Relaxed crystal structures

ScMn5Ga7 (Imm2), relaxed in r2SCAN:
{"group": "Imm2", "cell": {"a": 5.235, "b": 8.804, "c": 8.654}, "sites": [["Sc", "2a", 0, 0, 0], ["Mn", "2b", 0, 0.5, 0.2503], ["Mn", "8e", 0.2471, 0.2512, 0.7433], ["Ga", "2a", 0, 0, 0.3348], ["Ga", "2a", 0, 0, 0.6539], ["Ga", "2b", 0, 0.5, 0.7314], ["Ga", "4d", 0, 0.3049, 0.4878], ["Ga", "4d", 0, 0.3307, -0.0013]]}

Ni4CuGa3 (Cmmm), relaxed in r2SCAN:
{"group": "Cmmm", "cell": {"a": 7.498, "b": 6.621, "c": 3.755}, "sites": [["Ga", "2a", 0, 0, 0], ["Cu", "2b", 0.5, 0, 0], ["Ni", "4e", 0.25, 0.25, 0], ["Ga", "4h", 0.274, 0, 0.5], ["Ni", "4j", 0, 0.2265, 0.5]]}

Ni4ZnGa3 (Cmmm), relaxed in r2SCAN:
{"group": "Cmmm", "cell": {"a": 8.081, "b": 5.808, "c": 4.035}, "sites": [["Ga", "2a", 0, 0, 0], ["Zn", "2b", 0.5, 0, 0], ["Ni", "4e", 0.25, 0.25, 0], ["Ga", "4h", 0.2578, 0, 0.5], ["Ni", "4j", 0, 0.2388, 0.5]]}

Ni4AuGa3 (Cmmm), relaxed in r2SCAN:
{"group": "Cmmm", "cell": {"a": 7.857, "b": 6.577, "c": 3.865}, "sites": [["Ga", "2a", 0, 0, 0], ["Au", "2b", 0.5, 0, 0], ["Ni", "4e", 0.25, 0.25, 0], ["Ga", "4h", 0.2647, 0, 0.5], ["Ni", "4j", 0, 0.2137, 0.5]]}

Ni6ZnGa5 (P-3m1), relaxed in r2SCAN:
{"group": "P-3m1", "cell": {"a": 4.064, "c": 9.958}, "sites": [["Zn", "1a", 0, 0, 0], ["Ni", "2d", "1/3", "2/3", 0.0878], ["Ga", "2d", "2/3", "1/3", 0.161], ["Ni", "2c", 0, 0, 0.2521], ["Ga", "2d", "1/3", "2/3", 0.3339], ["Ni", "2d", "2/3", "1/3", 0.4145], ["Ga", "1b", 0, 0, 0.5]]}

Ni6ZnGa5 (P6/mmm), relaxed in r2SCAN:
{"group": "P6/mmm", "cell": {"a": 4.933, "c": 7.897}, "sites": [["Zn", "1a", 0, 0, 0], ["Ga", "1b", 0, 0, 0.5], ["Ni", "3f", 0.5, 0, 0], ["Ni", "3g", 0.5, 0, 0.5], ["Ga", "4h", "1/3", "2/3", 0.2479]]}

Ni6ZnGa5 (P-6m2), relaxed in r2SCAN:
{"group": "P-6m2", "cell": {"a": 4.905, "c": 7.985}, "sites": [["Zn", "1c", "1/3", "2/3", 0], ["Ga", "1e", "2/3", "1/3", 0], ["Ga", "1d", "1/3", "2/3", 0.5], ["Ga", "1f", "2/3", "1/3", 0.5], ["Ga", "2g", 0, 0, 0.2458], ["Ni", "6n", 0.5001, 0.4999, 0.252]]}
